Relaxed crystal structures

Sr2Bi3 (Pnna), relaxed in r2SCAN:
{"group": "Pnna", "cell": {"a": 15.706, "b": 6.845, "c": 6.657}, "sites": [["Sr", "4c", 0.25, 0, 0.0594], ["Sr", "4d", 0.0001, 0.25, 0.25], ["Bi", "4d", 0.4268, 0.25, 0.25], ["Bi", "8e", 0.1552, 0.062, 0.5779]]}

Sr5O4 (I4/m), relaxed in r2SCAN:
{"group": "I4/m", "cell": {"a": 8.327, "c": 5.234}, "sites": [["Sr", "2a", 0, 0, 0], ["Sr", "8h", 0.1888, 0.3902, 0], ["O", "8h", 0.1012, 0.6986, 0]]}

Sr4Bi3 (I-43d), relaxed in PBEsol:
{"group": "I-43d", "cell": {"a": 10.036}, "sites": [["Sr", "16c", 0.0732, 0.0732, 0.0732], ["Bi", "12a", 0.375, 0, 0.25]]}

Sr3Bi4 (Cmcm), relaxed in r2SCAN:
{"group": "Cmcm", "cell": {"a": 4.733, "b": 12.499, "c": 17.133}, "sites": [["Sr", "4c", 0, 0.0685, 0.25], ["Sr", "8f", 0, 0.3355, 0.0963], ["Bi", "4a", 0, 0, 0], ["Bi", "4c", 0, 0.795, 0.25], ["Bi", "8f", 0, 0.3742, 0.6077]]}

SrBi3 (Pm-3m), relaxed in PBEsol:
{"group": "Pm-3m", "cell": {"a": 4.985}, "sites": [["Sr", "1a", 0, 0, 0], ["Bi", "3c", 0, 0.5, 0.5]]}

SrBi2 (P21/m), relaxed in r2SCAN:
{"group": "P2_1/m", "cell": {"a": 4.999, "b": 4.591, "c": 9.339, "beta": 103.64}, "sites": [["Sr", "2e", 0.0873, 0.25, 0.2048], ["Bi", "2e", 0.4507, 0.25, 0.8817], ["Bi", "2e", 0.6965, 0.25, 0.4792]]}

Sr10Bi4O3 (I4/mmm), relaxed in r2SCAN:
{"group": "I4/mmm", "cell": {"a": 5.073, "c": 39.013}, "sites": [["Sr", "4c", 0, 0.5, 0], ["Sr", "4e", 0, 0, 0.0679], ["Sr", "4e", 0, 0, 0.2148], ["Sr", "8g", 0, 0.5, 0.1362], ["Bi", "4e", 0, 0, 0.302], ["Bi", "4e", 0, 0, 0.4326], ["O", "2a", 0, 0, 0], ["O", "4e", 0, 0, 0.1314]]}
